Relaxed point defects in Sc3Ti3C4 (C2/m)

Each is one defect in a periodic cell, named by the atoms that it adds and removes. Nearby atoms may have rearranged, and its site needn't be the most stable one. Unless it was free, the lattice is the bulk crystal's, which may come from another functional.

O in place of one C atom (C23OSc18Ti18), relaxed in r2SCAN:
60
Lattice="0 9.5376 0 -8.2605 -4.7688 0.0019 -1.8372 0 10.4973" pbc="T T T"
Sc -6.428 -1.583 1.49
Sc -6.428 1.588 1.49
Sc -0.914 1.586 1.5
Sc -3.665 3.173 1.502
Sc -0.912 4.771 1.543
Sc -3.666 6.369 1.501
Sc -0.914 7.957 1.5
Sc -3.659 0.002 1.555
Sc -6.411 4.771 1.589
O -4.552 4.771 2.711
C -7.319 -3.183 2.788
C -4.59 -1.603 2.777
C -7.342 0.002 2.777
C -1.827 0.002 2.78
C -4.589 1.608 2.778
C -7.319 3.187 2.787
C -1.854 3.192 2.775
C -1.854 6.35 2.774
Ti -8.196 -1.695 3.98
Ti -5.645 0.002 3.973
Ti -8.196 1.699 3.979
Ti -2.684 1.714 3.981
Ti -5.461 3.012 4.008
Ti -8.397 4.771 3.986
Ti -2.86 4.771 3.991
Ti -5.461 6.53 4.007
Ti -2.683 7.828 3.98
C -6.42 -1.586 5.249
C -6.42 1.591 5.248
C -3.677 3.192 5.238
C -3.677 6.35 5.238
C -9.176 -3.174 5.253
C -9.176 3.179 5.253
Ti -7.411 -3.056 6.528
Ti -4.649 -1.707 6.528
Ti -7.195 0.002 6.522
Ti -1.696 0.002 6.526
Ti -4.649 1.711 6.528
Ti -7.411 3.06 6.528
Ti -1.899 3.066 6.521
Ti -4.448 4.771 6.52
Ti -1.899 6.477 6.521
C -8.257 -1.589 7.724
C -5.502 0.003 7.721
C -8.258 1.594 7.724
C -2.75 1.593 7.722
C -5.504 3.181 7.723
C -8.257 4.771 7.723
C -2.751 4.771 7.717
C -5.503 6.361 7.723
C -2.75 7.95 7.722
Sc -9.176 0.002 8.941
Sc -3.67 0.002 8.947
Sc -6.421 4.771 8.948
Sc -9.174 -3.18 9.008
Sc -6.418 -1.585 9.003
Sc -6.418 1.59 9.003
Sc -9.174 3.185 9.008
Sc -3.666 3.183 9.004
Sc -3.665 6.359 9.004
